Relaxed point defects in Ca2Li2SbAs (Pmc21)

Each is one defect in a periodic cell, named by the atoms that it adds and removes. Nearby atoms may have rearranged, and its site needn't be the most stable one. Unless it was free, the lattice is the bulk crystal's, which may come from another functional.

One Li vacancy (As16Ca32Li31Sb16, charge -1), relaxed in r2SCAN+rVV10:
95
Lattice="-8.8898 8.133 7.4188 -8.8898 8.133 -7.4188 -8.8898 -8.133 7.4188" pbc="T T T"
Ca -11.109 7.615 -3.877
Ca -13.331 4.427 -3.654
Ca -8.89 4.407 -3.657
Li -13.319 9.672 -2.555
As -11.113 2.904 -1.981
As -6.665 2.875 -1.965
Sb -13.324 6.913 -1.694
Sb -8.897 6.88 -1.711
Li -6.665 5.447 -1.035
Li -15.555 5.467 -1.027
Li -11.111 5.46 -1.014
Li -15.555 13.588 -1.027
Ca -6.664 0.358 -0.167
Ca -15.554 0.49 -0.165
Ca -11.099 0.484 -0.18
Ca -2.229 0.484 -0.18
Ca -15.554 8.639 -0.151
Ca -11.089 8.672 -0.164
Ca -8.88 3.684 0.048
Ca -4.449 3.684 0.048
Ca -17.782 3.696 0.051
Ca -13.328 3.696 0.051
Ca -17.786 11.842 0.053
Ca -13.324 11.842 0.053
Li -8.892 6.587 1.145
Li -17.786 6.589 1.153
Li -13.322 6.589 1.153
Li -17.778 14.718 1.151
As -15.554 5.213 1.719
As -11.109 5.208 1.731
As -6.664 5.214 1.726
As -15.554 13.351 1.739
Sb -17.788 1.211 1.98
Sb -13.32 1.211 1.979
Sb -8.887 1.219 2.001
Sb -4.442 1.219 2.001
Sb -17.778 9.356 1.998
Sb -13.33 9.357 1.998
Li -15.554 2.638 2.643
Li -19.994 2.659 2.684
Li -11.115 2.66 2.683
Li -6.665 2.656 2.667
Li -20.012 10.806 2.657
Li -15.554 10.783 2.695
Ca -11.111 -0.517 3.542
Ca -20.002 7.621 3.544
Ca -11.108 7.622 3.544
Ca -15.555 -0.472 3.569
Ca -6.665 -0.492 3.573
Ca -15.555 7.59 3.575
Ca -13.328 -3.727 3.762
Ca -8.888 -3.706 3.764
Ca -22.216 4.412 3.757
Ca -17.749 4.413 3.765
Ca -13.359 4.413 3.765
Ca -8.893 4.412 3.757
Li -13.316 1.512 4.85
Li -17.793 1.513 4.85
Li -8.901 1.539 4.863
Li -17.781 9.642 4.871
Li -13.329 9.642 4.871
Li -22.226 9.671 4.851
As -15.555 2.747 5.344
As -11.106 -5.228 5.437
As -19.987 2.914 5.434
As -11.123 2.914 5.434
As -6.665 2.899 5.441
As -6.665 -5.235 5.462
Sb -13.324 -1.253 5.708
Sb -8.897 -1.22 5.725
Sb -22.231 6.892 5.697
Sb -17.784 6.883 5.705
Sb -13.326 6.883 5.705
Sb -8.881 6.893 5.697
Li -11.109 -2.672 6.404
Li -19.985 5.451 6.397
Li -11.126 5.451 6.397
Ca -15.554 0.481 7.243
Ca -11.129 0.54 7.255
Ca -17.558 3.837 7.382
Ca -13.551 3.837 7.383
Li -13.326 -1.546 8.564
Li -22.221 6.585 8.57
Li -17.787 6.599 8.594
Li -13.32 6.599 8.593
As -11.11 -2.925 9.15
As -19.999 5.224 9.147
As -11.11 5.223 9.147
As -15.554 5.252 9.259
Sb -17.764 1.256 9.392
Sb -13.344 1.256 9.393
Li -19.986 2.675 10.07
Li -15.554 2.676 10.125
Ca -15.555 -0.506 10.947
Li -17.774 1.538 12.269

Li in place of one Ca atom (As16Ca31Li33Sb16, charge -1), relaxed in r2SCAN+rVV10:
96
Lattice="-8.8898 8.133 7.4188 -8.8898 8.133 -7.4188 -8.8898 -8.133 7.4188" pbc="T T T"
Ca -11.1 7.626 -3.867
Ca -13.337 4.416 -3.663
Ca -8.888 4.44 -3.643
Li -13.334 9.676 -2.556
As -11.117 2.918 -1.975
As -6.668 2.923 -1.973
Sb -13.335 6.909 -1.713
Sb -8.884 6.925 -1.704
Li -15.557 5.473 -1.023
Li -11.101 5.481 -1.025
Li -15.557 13.606 -1.025
Li -6.667 5.587 -0.937
Ca -15.559 0.512 -0.163
Ca -11.117 0.517 -0.163
Ca -6.669 0.526 -0.168
Ca -2.221 0.517 -0.164
Ca -15.558 8.643 -0.163
Ca -11.102 8.643 -0.159
Ca -17.783 3.715 0.056
Ca -13.332 3.717 0.054
Ca -8.877 3.728 0.064
Ca -4.458 3.727 0.067
Ca -17.783 11.849 0.06
Ca -13.331 11.848 0.062
Li -8.799 6.651 1.104
Li -17.783 6.596 1.15
Li -13.329 6.596 1.151
Li -17.775 14.734 1.154
As -15.558 5.23 1.728
As -11.108 5.226 1.73
As -15.558 13.364 1.735
As -6.668 5.155 1.77
Sb -17.778 1.233 2.004
Sb -13.34 1.233 2.004
Sb -8.894 1.223 1.998
Sb -4.443 1.222 1.998
Sb -17.781 9.362 1.998
Sb -13.338 9.361 1.998
Li -6.668 2.649 2.7
Li -20.003 2.666 2.687
Li -15.559 2.674 2.693
Li -11.114 2.666 2.688
Li -20.011 10.798 2.676
Li -15.559 10.808 2.686
Ca -6.666 -0.513 3.539
Ca -20.021 7.631 3.53
Ca -15.556 7.626 3.539
Ca -11.092 7.63 3.529
Ca -15.558 -0.486 3.595
Ca -11.122 -0.506 3.551
Ca -13.338 -3.693 3.775
Ca -8.888 -3.717 3.754
Ca -22.229 4.431 3.754
Ca -17.776 4.423 3.774
Ca -13.34 4.422 3.774
Ca -8.887 4.432 3.758
Li -22.235 9.674 4.843
Li -17.743 1.537 4.909
Li -13.376 1.535 4.911
Li -8.894 1.544 4.863
Li -17.786 9.685 4.857
Li -13.332 9.685 4.857
As -11.11 -5.215 5.444
As -6.669 -5.211 5.448
As -20.002 2.915 5.442
As -11.115 2.914 5.443
As -15.558 2.954 5.428
As -6.668 2.91 5.455
Sb -13.339 -1.209 5.715
Sb -8.887 -1.224 5.705
Sb -22.227 6.909 5.705
Sb -17.783 6.928 5.7
Sb -13.329 6.928 5.7
Sb -8.884 6.91 5.706
Li -11.123 -2.652 6.395
Li -19.99 5.468 6.4
Li -15.557 5.488 6.387
Li -11.124 5.468 6.4
Li -15.559 0.747 7.15
Ca -11.125 0.51 7.261
Ca -17.739 3.673 7.467
Ca -13.377 3.672 7.467
Li -13.423 -1.483 8.523
Li -22.228 6.601 8.573
Li -17.782 6.586 8.558
Li -13.33 6.586 8.558
As -11.117 -2.906 9.149
As -20.003 5.225 9.149
As -15.557 5.225 9.147
As -11.111 5.225 9.148
Sb -17.767 1.229 9.403
Sb -13.351 1.23 9.404
Li -19.996 2.665 10.093
Li -15.558 2.654 10.067
Ca -15.557 -0.501 10.906
Li -17.774 1.541 12.262

One Ca vacancy (As16Ca31Li32Sb16, charge -2), relaxed in r2SCAN+rVV10:
95
Lattice="-8.8898 8.133 7.4188 -8.8898 8.133 -7.4188 -8.8898 -8.133 7.4188" pbc="T T T"
Ca -11.103 7.635 -3.876
Ca -13.344 4.414 -3.657
Ca -8.889 4.418 -3.646
Li -13.343 9.665 -2.555
As -11.088 2.907 -1.97
As -6.689 2.908 -1.97
Sb -13.357 6.865 -1.704
Sb -8.888 6.898 -1.695
Li -11.107 5.474 -1.024
Li -6.67 5.474 -1.024
Li -15.567 13.637 -0.994
Li -15.872 5.149 -0.841
Ca -11.108 0.496 -0.162
Ca -6.668 0.496 -0.163
Ca -15.606 0.651 -0.172
Ca -2.169 0.652 -0.172
Ca -15.571 8.555 -0.164
Ca -11.123 8.634 -0.175
Ca -13.332 3.741 0.027
Ca -4.444 3.742 0.027
Ca -13.348 11.839 0.043
Ca -8.889 3.72 0.063
Ca -17.778 11.823 0.069
Li -17.778 6.32 1.061
Li -13.309 6.596 1.173
Li -8.888 6.605 1.167
Li -17.778 14.75 1.163
As -15.561 13.33 1.745
As -11.09 5.236 1.752
As -6.686 5.237 1.752
As -15.455 5.266 1.802
Sb -17.777 1.216 2.036
Sb -13.323 1.239 1.991
Sb -8.888 1.221 1.992
Sb -4.452 1.239 1.99
Sb -17.778 9.325 1.992
Sb -13.348 9.357 1.967
Li -19.995 2.695 2.599
Li -15.56 2.695 2.602
Li -11.102 2.669 2.695
Li -6.673 2.669 2.695
Li -19.99 10.785 2.676
Li -15.565 10.785 2.675
Ca -15.564 -0.499 3.544
Ca -11.117 -0.538 3.545
Ca -6.659 -0.538 3.545
Ca -20.005 7.613 3.54
Ca -15.551 7.612 3.539
Ca -11.109 7.701 3.577
Ca -17.778 4.392 3.655
Ca -13.322 -3.72 3.76
Ca -8.888 -3.749 3.814
Ca -22.231 4.44 3.771
Ca -13.324 4.441 3.772
Ca -8.888 4.455 3.785
Li -17.779 1.54 4.844
Li -22.18 9.668 4.835
Li -13.376 9.669 4.834
Li -13.323 1.532 4.864
Li -8.888 1.541 4.859
Li -17.778 9.662 4.856
As -11.207 -5.285 5.301
As -6.57 -5.286 5.302
As -20.011 2.901 5.439
As -15.545 2.901 5.44
As -11.102 2.914 5.457
As -6.674 2.914 5.457
Sb -13.31 -1.267 5.715
Sb -8.889 -1.186 5.66
Sb -22.239 6.926 5.729
Sb -17.778 6.882 5.698
Sb -13.319 6.925 5.729
Sb -8.889 6.942 5.721
Li -20.013 5.462 6.376
Li -15.544 5.462 6.376
Li -11.099 5.504 6.425
Li -10.797 -2.981 6.577
Ca -15.543 0.501 7.245
Ca -11.094 0.422 7.255
Ca -17.778 3.715 7.44
Ca -13.318 3.706 7.461
Li -13.356 -1.536 8.593
Li -22.252 6.605 8.559
Li -17.777 6.579 8.571
Li -13.302 6.605 8.559
As -20.005 5.232 9.122
As -15.55 5.232 9.123
As -11.21 -2.867 9.221
As -11.104 5.197 9.164
Sb -17.777 1.247 9.398
Sb -13.317 1.224 9.385
Li -20.018 2.681 10.052
Li -15.537 2.681 10.053
Ca -15.558 -0.432 10.996
Li -17.778 1.618 12.375
